Relaxed surfaces of ScNbZr2C4 (Cmmm)

Miller indices refer to the conventional cell with roughly a = 6.5 Å, b = 9.3 Å, c = 3.3 Å. A slab's termination, or an adsorbate's site, needn't be the most stable one. Unless it was free, the lattice is the bulk crystal's, which may come from another functional.

A (201) slab (20 C, 5 Nb, 5 Sc and 10 Zr atoms), relaxed in r2SCAN:
40
Lattice="6.5534 0 0 0.0062 6.5534 0 0 0 24.3732" pbc="T T F"
C 6.494 6.488 7.549
Sc 1.629 1.627 7.592
Zr 4.908 1.633 7.596
C 3.308 3.305 7.635
C 6.496 3.32 7.558
Zr 1.638 4.907 7.596
C 3.326 6.493 7.558
Nb 4.929 4.924 7.752
C 4.877 1.674 9.842
C 1.679 4.875 9.842
C 4.894 4.89 9.809
Sc 0.01 0.01 9.894
Zr 3.263 0.009 9.882
C 1.68 1.679 9.92
Nb 3.252 3.249 9.875
Zr 0.012 3.263 9.882
C 3.253 3.25 12.131
C 0.043 0.043 12.242
C 3.253 0.041 12.187
Nb 1.648 1.647 12.187
Zr 4.925 1.647 12.187
C 0.044 3.252 12.187
Zr 1.651 4.923 12.187
Sc 4.928 4.923 12.187
Nb 0.045 0.045 14.498
Zr 3.285 0.03 14.492
C 1.616 1.615 14.453
C 4.973 1.619 14.531
Zr 0.033 3.285 14.492
Sc 3.286 3.283 14.479
C 1.624 4.972 14.531
C 4.962 4.957 14.564
Nb 4.927 4.923 16.621
C 6.548 6.542 16.739
Sc 1.668 1.666 16.782
Zr 4.942 1.66 16.777
C 3.362 3.359 16.824
C 6.53 3.354 16.815
Zr 1.665 4.94 16.777
C 3.36 6.527 16.815

A (010) slab (12 C, 3 Nb, 3 Sc and 6 Zr atoms), relaxed in r2SCAN with the first 8 atoms held:
24
Lattice="3.2699 0 0 0 6.5732 0 0 0 26.632" pbc="T T F"
Nb 0 0 12.132
C 1.635 1.572 12.132
Sc 0 3.287 12.132
C 1.635 5.002 12.132
C 0 0 14.395
Zr 1.635 1.643 14.448
Zr 1.635 4.93 14.448
C 0 3.287 14.5
Sc 0 0 7.512
C 1.635 1.741 7.506
C 1.635 4.833 7.506
Nb 0 3.287 7.67
C 0 3.287 9.742
Zr 1.635 1.618 9.837
Zr 1.635 4.955 9.837
C 0 0 9.858
Sc 0 0 16.737
Nb 0 3.287 16.745
C 1.635 1.716 16.777
C 1.635 4.857 16.777
Zr 1.635 1.637 18.994
C 0 3.287 19.001
Zr 1.635 4.936 18.994
C 0 0 19.093
